Relaxed structures from a DFT study of F on Te's site at the intrinsic stacking fault on (111) in CdTe (F-43m)

They can include metastable forms and reference structures, such as a clean host or a free molecule. Learned potentials proposed many of the starting structures, and made any amorphous part.

A guest at one site (Cd60FTe59, charge +1), relaxed in r2SCAN:
120
Lattice="13.9106 -8.0313 0 0 16.0625 0 0 0 18.9464" pbc="T T T"
Cd 11.61 -4.025 0.013
Cd 9.325 -0.03 0.047
Cd 2.338 4.004 -0.001
Cd 11.635 4.013 0.009
Cd 0.016 8.019 0.013
Cd 9.308 8.041 0.013
Cd 2.327 12.012 0.013
Cd 6.979 12.011 0.009
Te 6.957 -4.011 2.845
Te 11.605 -4.027 2.847
Te 0.038 0.005 2.767
Te 4.639 0.001 2.824
Te 2.33 4.009 2.826
Te 6.955 4.013 2.824
Te 11.589 4.011 2.845
Te 0.015 8.025 2.847
Te 4.651 7.995 2.768
Te 9.279 8.03 2.846
Te 2.322 12.041 2.846
Te 9.283 -0.006 2.868
Cd 11.627 6.707 3.742
Cd 4.642 10.67 3.742
Cd 9.275 -5.352 3.783
Cd 2.322 -1.337 3.789
Cd 6.951 -1.332 3.809
Cd 11.61 -1.35 3.786
Cd 0.016 2.657 3.779
Cd 4.643 2.674 3.783
Cd 9.265 2.677 3.809
Cd 2.343 6.688 3.779
Cd 6.955 6.688 3.79
Cd -0.001 10.705 3.783
Te 9.26 -5.347 6.621
Te 2.318 -1.316 6.634
Te 11.579 -1.332 6.621
Te 0.009 2.668 6.624
Te 4.63 2.681 6.636
Te 13.897 2.685 6.622
Te 2.331 6.689 6.624
Te 6.935 6.681 6.635
Te 11.596 6.699 6.59
Te 4.633 10.701 6.59
Te 6.943 -1.294 6.661
Te 9.229 2.665 6.661
Cd 13.901 -2.672 7.53
Cd 9.281 5.362 7.547
Cd 2.311 9.376 7.545
Cd 11.583 9.372 7.544
Cd 4.633 13.375 7.547
Cd 9.259 -2.671 7.563
Cd 11.579 1.347 7.563
Cd 2.329 1.358 7.618
Cd 4.625 5.335 7.618
Cd 13.909 5.365 7.558
Cd 6.945 9.366 7.558
Cd 6.905 1.367 7.701
Te 9.254 -2.658 10.414
Te 13.877 -2.658 10.377
Te 11.566 1.347 10.414
Te 9.277 5.356 10.402
Te 13.902 5.373 10.41
Te 2.292 9.403 10.393
Te 6.935 9.368 10.41
Te 11.55 9.376 10.393
Te 4.636 13.382 10.402
Te 2.286 1.351 10.495
Te 4.61 5.377 10.496
Te 6.799 1.429 10.592
Cd 13.84 -5.324 11.322
Cd 6.941 -1.308 11.325
Cd 9.24 2.674 11.325
Cd 2.257 6.738 11.323
Cd 11.575 -1.329 11.365
Cd 13.883 2.697 11.357
Cd 6.981 6.704 11.364
Cd 11.585 6.708 11.358
Cd 4.62 10.706 11.358
Cd 9.242 10.722 11.357
Cd 2.322 14.696 11.363
Cd 4.444 2.789 11.601
F 4.012 3.038 13.949
Te 13.898 -5.289 14.167
Te 6.953 -1.425 14.191
Te 11.543 -1.311 14.213
Te 2.404 -1.197 14.203
Te 9.347 2.722 14.192
Te 6.875 6.547 14.203
Te 2.255 6.671 14.168
Te 11.61 6.682 14.204
Te 9.267 10.625 14.204
Te 4.654 10.698 14.204
Te 0.068 10.756 14.204
Cd 2.404 1.565 14.978
Cd 4.484 5.166 14.978
Cd 6.929 9.27 15.147
Cd 0.074 13.457 15.147
Cd 11.626 -6.712 15.16
Cd 9.286 -2.773 15.163
Cd 13.841 -2.637 15.18
Cd 11.68 1.375 15.163
Cd 9.278 5.396 15.199
Cd 2.352 9.351 15.161
Cd 4.603 13.361 15.198
Cd 7.551 0.994 15.38
Te 2.412 1.383 17.84
Te 4.644 5.251 17.841
Te 11.63 -6.695 17.992
Te 9.287 -2.695 18.001
Te 11.614 1.336 18.001
Te 0.013 5.346 18.007
Te 9.311 5.359 18.018
Te 2.339 9.337 17.992
Te 6.973 9.333 17.983
Te 0.041 13.388 17.983
Te 4.651 13.35 18.017
Te 6.98 1.323 18.063
Cd 0.088 0.028 18.859
Cd 4.619 -0.038 18.934
Cd 6.979 4.049 18.933
Cd 4.656 7.941 18.859

A guest at one site (Cd60FTe59, charge +1), relaxed in r2SCAN:
120
Lattice="13.9106 -8.0313 0 0 16.0625 0 0 0 18.9464" pbc="T T T"
Cd 4.624 0.005 0.008
Cd 2.316 4.002 0.008
Cd 6.9 3.984 0.111
Te 11.542 -4.021 2.81
Te 9.28 -0.004 2.818
Te 13.894 -0.012 2.823
Te 11.558 4.008 2.83
Te 4.636 8.039 2.819
Te 9.25 8.006 2.83
Te 13.897 8.024 2.828
Te 2.288 12.006 2.809
Te 6.936 12.039 2.823
Te 4.61 -0.032 2.859
Te 2.278 4.008 2.86
Te 6.805 3.929 2.98
Cd 13.846 -5.352 3.744
Cd 6.966 -1.341 3.718
Cd 9.23 2.67 3.731
Cd 2.322 6.703 3.718
Cd 6.927 6.658 3.731
Cd 2.288 14.667 3.744
Cd 11.589 -1.358 3.773
Cd 13.875 2.661 3.765
Cd 11.58 6.686 3.763
Cd 4.618 10.716 3.773
Cd 9.242 10.685 3.765
Cd 4.449 2.568 3.946
F 3.993 2.305 6.093
Te 9.321 -5.362 6.608
Te 6.951 -1.399 6.58
Te 2.355 -1.344 6.581
Te 11.591 -1.313 6.616
Te 0.013 2.712 6.581
Te 9.321 2.725 6.597
Te 2.263 6.721 6.58
Te 7.02 6.711 6.597
Te 11.598 6.697 6.609
Te 4.658 10.696 6.616
Te 0.016 10.755 6.607
Cd 2.396 1.384 7.308
Cd 11.642 -6.701 7.578
Cd 9.301 -2.702 7.565
Cd 13.877 -2.673 7.602
Cd 11.644 1.364 7.576
Cd 2.309 9.407 7.565
Cd 7.003 9.403 7.576
Cd 0.016 13.434 7.578
Cd 4.622 13.356 7.602
Cd 9.315 5.379 7.654
Cd 7.478 1.033 7.774
Cd 4.633 5.961 7.775
Te 2.374 1.372 10.204
Te 11.625 -6.685 10.414
Te 4.656 -2.666 10.425
Te 9.293 -2.666 10.407
Te 11.615 1.35 10.417
Te 0.018 5.367 10.426
Te 2.337 9.382 10.407
Te 6.976 9.386 10.417
Te 0.022 13.412 10.414
Te 6.984 1.348 10.479
Te 4.659 5.376 10.48
Te 9.291 5.365 10.466
Cd 2.341 -1.271 11.309
Cd 0.069 2.665 11.309
Cd 9.305 -5.343 11.367
Cd 6.979 -1.361 11.401
Cd 11.606 -1.329 11.379
Cd 4.593 2.653 11.359
Cd 9.327 2.692 11.422
Cd 2.31 6.726 11.402
Cd 6.994 6.734 11.423
Cd 11.621 6.71 11.395
Cd 0.025 10.732 11.367
Cd 4.651 10.717 11.379
Te 9.289 -5.349 14.204
Te 2.322 -1.311 14.16
Te 6.96 -1.333 14.231
Te 11.605 -1.337 14.215
Te 0.025 2.668 14.16
Te 4.644 2.682 14.19
Te 9.286 2.681 14.25
Te 2.325 6.694 14.231
Te 11.581 6.687 14.233
Te 0.012 10.72 14.204
Te 4.643 10.72 14.215
Te 6.964 6.702 14.25
Cd 11.615 -6.687 15.138
Cd 4.621 -2.659 15.149
Cd 0.007 5.332 15.149
Cd 0.016 13.404 15.138
Cd 9.285 -2.676 15.154
Cd 2.326 1.344 15.16
Cd 6.958 1.346 15.171
Cd 11.617 1.338 15.163
Cd 4.644 5.354 15.172
Cd 9.269 5.352 15.219
Cd 2.324 9.38 15.154
Cd 6.966 9.393 15.163
Te 4.619 -2.668 17.992
Te 9.262 -2.679 17.989
Te 2.31 1.334 17.997
Te 6.94 1.342 18.015
Te 11.593 1.337 17.998
Te -0.001 5.334 17.992
Te 4.632 5.339 18.015
Te 13.9 5.352 17.98
Te 2.311 9.36 17.989
Te 6.954 9.372 17.997
Te 11.585 9.362 17.98
Te 9.221 5.324 18.061
Cd 11.579 -4.023 18.916
Cd 9.27 -0.002 18.918
Cd 13.905 -0.017 18.924
Cd 11.584 4.017 18.931
Cd 4.633 8.029 18.918
Cd 9.27 8.024 18.931
Cd 13.898 8.024 18.932
Cd 2.305 12.039 18.916
Cd 6.938 12.051 18.924

A guest at one site (Cd60FTe59, charge +1), relaxed in r2SCAN:
120
Lattice="13.9106 -8.0313 0 0 16.0625 0 0 0 18.9464" pbc="T T T"
Cd 11.535 -3.983 0.007
Cd 9.365 0.033 0.002
Cd 6.953 4.052 0.025
Cd 0.039 8.011 0.001
Cd 9.31 8.008 0.001
Cd 2.285 12.031 0.025
Cd 6.972 11.951 0.002
Cd 5.234 -0.345 0.227
Te 0.092 0.046 2.689
Te 2.325 3.913 2.689
Te 11.606 -4.024 2.836
Te 9.293 -0.003 2.839
Te 6.993 4.019 2.846
Te 11.635 4.02 2.825
Te 0.023 7.998 2.833
Te 4.654 7.993 2.826
Te 9.314 8.028 2.833
Te 2.334 12.013 2.846
Te 6.967 12.032 2.839
Te 4.662 -0.014 2.906
Cd 2.339 6.604 3.711
Cd 11.679 6.72 3.711
Cd 9.292 -5.361 3.79
Cd 7.007 -1.368 3.843
Cd 11.608 -1.351 3.791
Cd 0.016 2.669 3.788
Cd 4.664 2.714 3.769
Cd 9.317 2.676 3.788
Cd 6.991 6.699 3.796
Cd 0.013 10.675 3.796
Cd 4.66 10.672 3.788
Cd 2.301 14.683 3.769
Te 2.32 -1.336 6.604
Te 11.603 -1.341 6.625
Te 0.007 2.673 6.615
Te 4.635 2.674 6.604
Te 9.277 2.678 6.624
Te 2.334 6.651 6.568
Te 6.961 6.687 6.63
Te 11.636 6.699 6.567
Te 0.007 10.705 6.63
Te 4.637 10.705 6.624
Te 9.281 10.699 6.625
Te 6.959 -1.341 6.666
Cd 9.31 5.37 7.537
Cd 2.322 9.33 7.537
Cd 9.292 -2.688 7.575
Cd 2.322 1.336 7.567
Cd 11.595 1.338 7.57
Cd 6.951 1.353 7.591
Cd 4.643 5.34 7.59
Cd 0.014 5.353 7.571
Cd 6.957 9.367 7.57
Cd 11.6 9.358 7.57
Cd 0.015 13.386 7.59
Cd 4.621 13.381 7.59
Te 11.59 -6.689 10.419
Te 9.265 -2.674 10.415
Te 13.905 -2.679 10.42
Te 2.307 1.344 10.421
Te 6.917 1.364 10.445
Te 11.583 1.352 10.413
Te 4.628 5.325 10.441
Te 9.277 5.364 10.388
Te 2.311 9.361 10.389
Te 6.938 9.369 10.413
Te 0.02 13.406 10.441
Te 4.594 13.404 10.444
Cd 6.942 -1.332 11.335
Cd 11.584 -1.328 11.345
Cd 6.951 6.687 11.345
Cd 0.002 10.713 11.345
Cd 9.259 10.708 11.345
Cd -0.001 2.676 11.373
Cd 9.262 2.69 11.35
Cd 2.316 6.696 11.358
Cd 11.587 6.691 11.358
Cd 4.618 10.71 11.35
Cd 2.305 -1.291 11.46
Cd 4.588 2.663 11.461
Te 13.846 -5.318 14.242
Te 6.953 -1.339 14.189
Te 11.552 -1.3 14.195
Te 9.237 2.693 14.202
Te 13.896 2.694 14.199
Te 2.31 6.702 14.207
Te 6.932 6.695 14.199
Te 11.578 6.694 14.206
Te 4.603 10.73 14.203
Te 9.219 10.722 14.195
Te 2.296 -1.227 14.343
Te 4.528 2.639 14.344
Cd 4.632 -2.649 15.112
Cd 13.869 -2.617 15.115
Cd 6.927 1.326 15.112
Cd 11.566 1.372 15.15
Cd 9.253 5.369 15.146
Cd 2.294 9.378 15.147
Cd 6.912 9.374 15.15
Cd 11.518 9.374 15.115
Cd 9.268 -2.675 15.159
Cd 4.63 5.362 15.151
Cd 13.899 5.354 15.15
Cd 2.153 1.433 15.393
F 1.716 1.685 17.747
Te 11.59 -6.641 17.955
Te 9.233 -2.654 18
Te 13.864 -2.702 17.955
Te 7.03 1.373 17.972
Te 11.662 1.386 17.993
Te 4.551 5.217 17.991
Te 9.288 5.341 17.989
Te 6.949 9.285 17.993
Te 2.337 9.364 17.989
Te 4.644 13.303 17.972
Te 0.075 13.528 17.991
Cd 0.098 0.222 18.779
Cd 2.175 3.819 18.779
Cd 11.661 4.088 18.938
Cd 4.609 7.935 18.938

A guest at one site (Cd60FTe59, charge +1), relaxed in r2SCAN:
120
Lattice="13.9106 -8.0313 0 0 16.0625 0 0 0 18.9464" pbc="T T T"
Cd 13.748 -7.937 0.237
F 13.312 -7.685 2.594
Te 6.916 -3.993 2.835
Te 11.548 -4.041 2.794
Te 4.712 0.033 2.808
Te 9.345 0.047 2.833
Te 2.232 3.879 2.83
Te 6.971 4.002 2.825
Te 11.668 4.159 2.83
Te 4.632 7.946 2.833
Te 0.02 8.025 2.825
Te 9.274 8.081 2.794
Te 2.327 11.964 2.809
Cd 13.769 -5.551 3.623
Cd 11.693 6.915 3.623
Cd 9.219 -5.323 3.789
Cd 11.632 -1.359 3.785
Cd 7.048 -1.307 3.786
Cd 4.635 2.713 3.806
Cd 9.343 2.749 3.778
Cd 13.879 2.661 3.805
Cd 2.291 6.597 3.778
Cd 6.993 6.668 3.785
Cd 4.656 10.612 3.786
Cd 2.912 -1.681 4.008
Te 0.007 2.573 6.48
Te 11.685 6.739 6.48
Te 9.291 -5.364 6.62
Te 11.615 -1.371 6.616
Te 6.977 -1.339 6.624
Te 4.673 2.676 6.627
Te 9.321 2.68 6.613
Te 2.34 6.65 6.613
Te 6.995 6.689 6.617
Te 0.019 10.677 6.627
Te 4.648 10.69 6.624
Te 2.343 -1.353 6.688
Cd 0.019 5.266 7.498
Cd 9.359 5.381 7.498
Cd 11.608 -6.702 7.585
Cd 4.689 -2.707 7.622
Cd 9.289 -2.692 7.579
Cd 6.999 1.342 7.579
Cd 11.615 1.305 7.587
Cd 2.346 1.373 7.563
Cd 13.894 5.314 7.563
Cd 4.677 5.352 7.587
Cd 2.337 9.331 7.579
Cd 6.976 9.364 7.579
Te 11.6 -6.697 10.417
Te 4.645 -2.682 10.448
Te 9.283 -2.683 10.418
Te 2.317 1.335 10.403
Te 11.61 1.333 10.426
Te 6.957 1.351 10.419
Te 0.01 5.315 10.358
Te 4.651 5.342 10.426
Te 9.312 5.365 10.358
Te 2.309 9.363 10.419
Te 6.966 9.365 10.418
Te 0.002 13.388 10.403
Cd 11.619 -1.358 11.344
Cd 9.287 2.693 11.34
Cd 2.311 6.674 11.34
Cd 6.986 6.679 11.343
Cd 9.28 -5.358 11.376
Cd 2.314 -1.336 11.374
Cd 6.975 -1.328 11.362
Cd 0.007 2.668 11.383
Cd 4.626 2.667 11.395
Cd 11.604 6.692 11.383
Cd 0.004 10.722 11.395
Cd 4.637 10.687 11.362
Te 9.278 -5.356 14.225
Te 13.906 -5.349 14.231
Te 2.302 -1.329 14.23
Te 6.951 -1.327 14.203
Te 11.594 -1.326 14.193
Te 4.582 2.655 14.249
Te 9.259 2.686 14.189
Te 13.902 2.736 14.249
Te 2.303 6.701 14.189
Te 6.946 6.685 14.193
Te 11.586 6.694 14.231
Te 4.625 10.706 14.203
Cd 4.635 -2.676 15.125
Cd 9.273 -2.664 15.13
Cd 6.942 1.352 15.142
Cd 11.583 1.355 15.132
Cd 4.618 5.354 15.132
Cd 2.3 9.375 15.141
Cd 6.944 9.365 15.13
Cd 11.598 -6.696 15.171
Cd 13.903 -2.662 15.153
Cd 9.257 5.353 15.153
Cd 2.266 1.318 15.25
Cd 13.902 5.41 15.25
Te 11.529 -6.657 18.034
Te 4.636 -2.676 17.973
Te 13.901 -2.664 17.994
Te 9.236 -2.637 17.976
Te 6.919 1.354 17.989
Te 11.571 1.358 17.983
Te 4.61 5.363 17.983
Te 9.257 5.356 17.994
Te 2.287 9.393 17.989
Te 6.901 9.383 17.976
Te 2.209 1.303 18.13
Te 13.887 5.467 18.13
Cd 6.952 -4.013 18.94
Cd 11.549 -3.954 18.901
Cd 4.608 -0.01 18.896
Cd 9.246 0.033 18.938
Cd 13.883 0.015 18.928
Cd 2.31 4.026 18.936
Cd 6.929 4.032 18.928
Cd 11.579 4.017 18.937
Cd 4.594 8.038 18.938
Cd 9.199 8.037 18.902
Cd 2.313 12.077 18.896

A guest at one site (Cd60FTe59, charge +1), relaxed in r2SCAN:
120
Lattice="13.9106 -8.0313 0 0 16.0625 0 0 0 18.9464" pbc="T T T"
Cd 6.978 -4.01 0.017
Cd 11.592 -4.005 0.005
Cd 9.309 0.004 0.041
Cd 11.649 4.022 0.023
Cd 7.032 4.059 0.023
Cd 0.016 8.047 0.016
Cd 4.659 8.059 0.042
Cd 9.308 8.075 0.023
Cd 2.328 12.041 0.005
Te 6.958 -4.001 2.849
Te 11.593 -4.018 2.837
Te 0.032 0.017 2.756
Te 4.635 0.008 2.814
Te 2.326 4.007 2.814
Te 0.016 8.023 2.848
Te 2.318 12.046 2.837
Te 9.282 0.008 2.863
Te 6.961 4.017 2.852
Te 11.598 4.014 2.853
Te 4.649 8.032 2.864
Te 9.277 8.034 2.853
Cd 11.63 6.712 3.739
Cd 9.273 -5.348 3.787
Cd 2.315 -1.333 3.766
Cd 6.95 -1.321 3.793
Cd 11.604 -1.345 3.783
Cd 0.005 2.668 3.766
Cd 4.637 2.675 3.783
Cd 9.277 2.683 3.817
Cd 2.332 6.677 3.793
Cd 6.964 6.69 3.817
Cd 0.007 10.701 3.786
Cd 4.638 10.719 3.784
Te 13.901 -5.36 6.604
Te 6.945 -1.314 6.64
Te 11.583 -1.346 6.619
Te 4.621 2.665 6.627
Te 13.901 2.661 6.621
Te 2.336 6.668 6.639
Te 11.593 6.691 6.585
Te 4.628 10.701 6.619
Te 9.257 10.704 6.622
Te 2.31 14.715 6.604
Te 9.24 2.663 6.66
Te 6.928 6.667 6.66
Cd 13.904 -2.681 7.55
Cd 13.9 5.345 7.542
Cd 11.582 9.362 7.542
Cd 4.632 13.379 7.55
Cd 9.26 -2.68 7.556
Cd 2.302 1.327 7.556
Cd 11.578 1.33 7.56
Cd 9.282 5.357 7.556
Cd 2.312 9.356 7.555
Cd 6.943 9.358 7.561
Cd 6.912 1.347 7.652
Cd 4.624 5.307 7.651
Te 9.264 -2.691 10.406
Te 13.897 -2.673 10.398
Te 2.222 1.28 10.406
Te 11.559 1.319 10.41
Te 9.266 5.347 10.411
Te 13.878 5.321 10.389
Te 6.924 9.348 10.411
Te 2.303 9.365 10.405
Te 11.548 9.355 10.389
Te 4.636 13.368 10.398
Te 6.847 1.371 10.526
Te 4.613 5.242 10.525
Cd 13.842 -5.348 11.325
Cd 6.955 -1.341 11.313
Cd 9.242 2.663 11.318
Cd 13.881 2.653 11.347
Cd 2.318 6.69 11.314
Cd 6.93 6.669 11.318
Cd 9.24 10.692 11.348
Cd 2.292 14.658 11.326
Cd 11.578 -1.354 11.361
Cd 11.587 6.688 11.351
Cd 4.618 10.701 11.36
Cd 4.449 2.568 11.537
F 4.018 2.318 13.691
Te 9.316 -5.359 14.196
Te 6.939 -1.405 14.182
Te 2.361 -1.338 14.166
Te 11.584 -1.314 14.209
Te 0.022 2.711 14.166
Te 9.316 2.727 14.187
Te 2.254 6.711 14.182
Te 7.021 6.704 14.187
Te 11.612 6.702 14.199
Te 0.017 10.746 14.195
Te 4.655 10.687 14.209
Cd 2.412 1.392 14.893
Cd 11.641 -6.689 15.156
Cd 9.293 -2.701 15.159
Cd 13.863 -2.683 15.193
Cd 11.641 1.362 15.163
Cd 9.325 5.383 15.225
Cd 2.308 9.398 15.159
Cd 7.002 9.4 15.164
Cd 4.61 13.345 15.193
Cd 0.029 13.424 15.155
Cd 7.461 1.039 15.353
Cd 4.632 5.943 15.354
Te 2.404 1.386 17.786
Te 11.629 -6.674 17.988
Te 4.651 -2.684 18.012
Te 9.281 -2.659 17.997
Te 11.608 1.352 18.001
Te 0.002 5.368 18.012
Te 9.331 5.386 18.035
Te 2.339 9.365 17.997
Te 6.976 9.376 18.001
Te 0.035 13.406 17.987
Te 6.961 1.357 18.055
Te 4.656 5.349 18.056
Cd 0.095 0.054 18.848
Cd 4.596 -0.006 18.927
Cd 2.294 3.981 18.927

A guest at one site (Cd60FTe59, charge +1), relaxed in r2SCAN:
120
Lattice="13.9106 -8.0313 0 0 16.0625 0 0 0 18.9464" pbc="T T T"
Cd 11.624 -3.96 0.019
Cd 4.569 0.255 0.042
Cd 2.505 3.831 0.042
Cd 7.015 4.053 0.001
Cd 2.38 12.05 0.019
Cd 13.388 7.732 0.207
Te 6.932 -4.002 2.821
Te 11.572 -4.011 2.843
Te 9.264 0.007 2.829
Te 13.909 -0.025 2.821
Te 6.95 4.014 2.838
Te 11.593 4.014 2.824
Te 4.636 8.022 2.828
Te 9.271 8.036 2.824
Te 2.311 12.029 2.843
Te 0.008 0.006 2.899
Te 4.608 0.031 2.853
Te 2.329 3.978 2.854
Cd 13.888 -5.311 3.802
Cd 6.942 -1.327 3.763
Cd 11.579 -1.329 3.783
Cd 4.649 2.686 3.848
Cd 9.27 2.682 3.778
Cd 13.896 2.65 3.771
Cd 2.32 6.679 3.763
Cd 6.956 6.689 3.778
Cd 11.567 6.68 3.806
Cd 4.638 10.694 3.783
Cd 9.242 10.711 3.771
Cd 2.343 14.685 3.802
Te 9.262 -5.348 6.608
Te 2.313 -1.335 6.634
Te 6.95 -1.337 6.603
Te 11.586 -1.337 6.617
Te -0.001 2.673 6.634
Te 9.278 2.674 6.614
Te 13.908 2.666 6.607
Te 2.316 6.689 6.603
Te 6.953 6.7 6.614
Te 11.579 6.687 6.63
Te 4.634 10.705 6.616
Te 4.642 2.682 6.671
Cd 9.267 -2.673 7.56
Cd 13.907 -2.67 7.555
Cd 2.318 1.34 7.59
Cd 6.971 1.33 7.57
Cd 11.592 1.337 7.57
Cd 9.255 5.345 7.566
Cd 13.904 5.34 7.551
Cd 4.636 5.375 7.569
Cd 2.317 9.364 7.56
Cd 6.952 9.373 7.57
Cd 11.575 9.374 7.551
Cd 4.64 13.381 7.555
Te 4.649 -2.679 10.401
Te 9.281 -2.675 10.408
Te 6.972 1.332 10.414
Te 11.594 1.333 10.415
Te 9.261 5.349 10.409
Te 13.902 5.343 10.398
Te 0.003 5.368 10.401
Te 4.639 5.375 10.413
Te 2.323 9.377 10.407
Te 6.95 9.377 10.415
Te 11.577 9.371 10.398
Te 2.32 1.341 10.451
Cd 13.88 -5.336 11.324
Cd 4.671 2.699 11.328
Cd 11.584 6.69 11.317
Cd 2.318 14.691 11.324
Cd 9.265 -5.348 11.356
Cd 6.963 -1.343 11.353
Cd 11.596 -1.341 11.367
Cd 9.285 2.677 11.364
Cd 2.317 6.705 11.353
Cd 6.959 6.705 11.364
Cd 0 10.7 11.356
Cd 4.635 10.716 11.367
Te 9.271 -5.349 14.205
Te 13.852 -5.316 14.196
Te 6.975 -1.349 14.202
Te 11.616 -1.347 14.218
Te 4.709 2.72 14.198
Te 9.288 2.675 14.212
Te 2.317 6.718 14.202
Te 6.959 6.709 14.212
Te 11.557 6.674 14.17
Te 0.002 10.706 14.204
Te 4.639 10.736 14.218
Te 2.321 14.657 14.195
Cd 2.328 1.346 14.466
Cd 13.852 5.353 15.112
Cd 11.56 9.322 15.113
Cd 4.684 -2.67 15.202
Cd 9.297 -2.677 15.162
Cd 6.999 1.305 15.158
Cd 11.601 1.331 15.161
Cd 9.248 5.341 15.17
Cd 0.028 5.394 15.203
Cd 4.628 5.411 15.157
Cd 2.329 9.392 15.162
Cd 6.952 9.384 15.161
Te 11.548 -6.645 17.963
Te 9.277 -2.681 17.999
Te 4.576 -2.477 18.028
Te 11.622 1.264 17.999
Te 6.958 1.383 17.987
Te 0.142 5.204 18.029
Te 4.675 5.338 17.987
Te 9.324 5.385 18.004
Te 2.315 9.378 17.998
Te 6.904 9.436 17.999
Te 0.018 13.327 17.963
F 2.983 1.723 18.533
Cd 6.888 -3.92 18.933
Cd 9.255 -0.005 18.942
Cd 11.599 3.938 18.935
Cd 0.048 7.928 18.932
Cd 4.622 8.021 18.942
Cd 9.208 8.078 18.935

A guest at one site (Cd60FTe59, charge +1), relaxed in r2SCAN:
120
Lattice="13.9106 -8.0313 0 0 16.0625 0 0 0 18.9464" pbc="T T T"
Cd 6.977 -4.029 0.004
Cd 9.274 0.013 -0.001
Cd 11.541 4.023 0.036
Cd 2.285 4.054 0.035
Cd 4.625 8.023 0
Te 6.9 -3.985 2.837
Te 11.55 -4.032 2.82
Te 4.678 0.047 2.797
Te 9.322 0.066 2.837
Te 6.949 4.012 2.832
Te -0.001 8.037 2.832
Te 4.603 7.955 2.837
Te 9.266 8.075 2.82
Te 2.298 11.986 2.796
Te 2.172 3.864 2.861
Te 11.649 4.216 2.861
F 13.241 -7.646 3.352
Cd 13.72 -5.539 3.821
Cd 9.209 -5.318 3.778
Cd 7.017 -1.292 3.77
Cd 11.604 -1.35 3.778
Cd 4.602 2.732 3.796
Cd 13.845 2.679 3.796
Cd 9.338 2.774 3.769
Cd 2.266 6.587 3.769
Cd 6.971 6.686 3.778
Cd 11.656 6.949 3.821
Cd 4.627 10.63 3.771
Cd 2.84 -1.641 3.988
Te 9.275 -5.356 6.616
Te 13.896 -5.393 6.632
Te 11.591 -1.351 6.612
Te 6.953 -1.336 6.607
Te 4.656 2.683 6.62
Te 9.295 2.691 6.604
Te 2.316 6.666 6.604
Te 6.964 6.698 6.612
Te 11.618 6.723 6.632
Te 0.004 10.688 6.62
Te 4.633 10.707 6.607
Te 2.307 -1.333 6.679
Cd 11.575 -6.684 7.632
Cd 4.656 -2.689 7.597
Cd 9.27 -2.682 7.564
Cd 13.906 -2.695 7.555
Cd 6.983 1.341 7.555
Cd 11.589 1.322 7.569
Cd 2.34 1.383 7.585
Cd 13.882 5.312 7.585
Cd 4.648 5.364 7.569
Cd 9.286 5.366 7.555
Cd 2.33 9.343 7.555
Cd 6.957 9.374 7.565
Te 4.645 -2.683 10.426
Te 9.277 -2.675 10.405
Te 13.909 -2.686 10.401
Te 2.319 1.337 10.42
Te 6.961 1.343 10.396
Te 11.591 1.332 10.407
Te 4.641 5.357 10.407
Te 9.279 5.357 10.401
Te 2.317 9.36 10.396
Te 6.954 9.364 10.405
Te 0 13.383 10.42
Te 11.583 -6.689 10.457
Cd 4.645 2.68 11.345
Cd 9.277 2.681 11.35
Cd 2.316 6.685 11.349
Cd 0.001 10.697 11.345
Cd 9.253 -5.344 11.363
Cd 2.323 -1.343 11.359
Cd 6.968 -1.329 11.351
Cd 11.596 -1.343 11.36
Cd 0.002 2.681 11.372
Cd 6.96 6.69 11.36
Cd 11.589 6.687 11.372
Cd 4.633 10.691 11.351
Te 13.907 -5.355 14.219
Te 9.247 -5.34 14.207
Te 2.31 -1.335 14.207
Te 6.957 -1.33 14.194
Te 11.589 -1.332 14.207
Te 4.652 2.686 14.191
Te 9.274 2.679 14.196
Te 13.909 2.658 14.191
Te 2.316 6.69 14.196
Te 6.947 6.69 14.207
Te 11.59 6.694 14.219
Te 4.629 10.7 14.194
Cd 11.561 -6.676 15.118
Cd 4.64 -2.68 15.101
Cd 9.271 -2.664 15.149
Cd 13.908 -2.67 15.136
Cd 6.961 1.34 15.144
Cd 2.342 1.355 15.115
Cd 13.907 5.324 15.115
Cd 9.265 5.351 15.136
Cd 2.318 9.362 15.144
Cd 6.941 9.364 15.149
Cd 11.584 1.345 15.154
Cd 4.626 5.356 15.154
Te 11.521 -6.653 17.984
Te 4.669 -2.697 17.951
Te 9.267 -2.661 17.993
Te 13.907 -2.652 17.982
Te 6.955 1.343 17.987
Te 2.366 1.371 17.983
Te 11.585 1.365 18.001
Te 4.609 5.345 18.001
Te 9.25 5.343 17.982
Te 13.906 5.295 17.983
Te 2.313 9.366 17.987
Te 6.936 9.366 17.993
Cd 13.895 -8.023 18.312
Cd 11.597 -3.958 18.938
Cd 4.665 -0.049 18.893
Cd 13.895 0.021 18.942
Cd 6.929 4.017 18.942
Cd 9.226 7.997 18.938
Cd 2.375 12.045 18.893
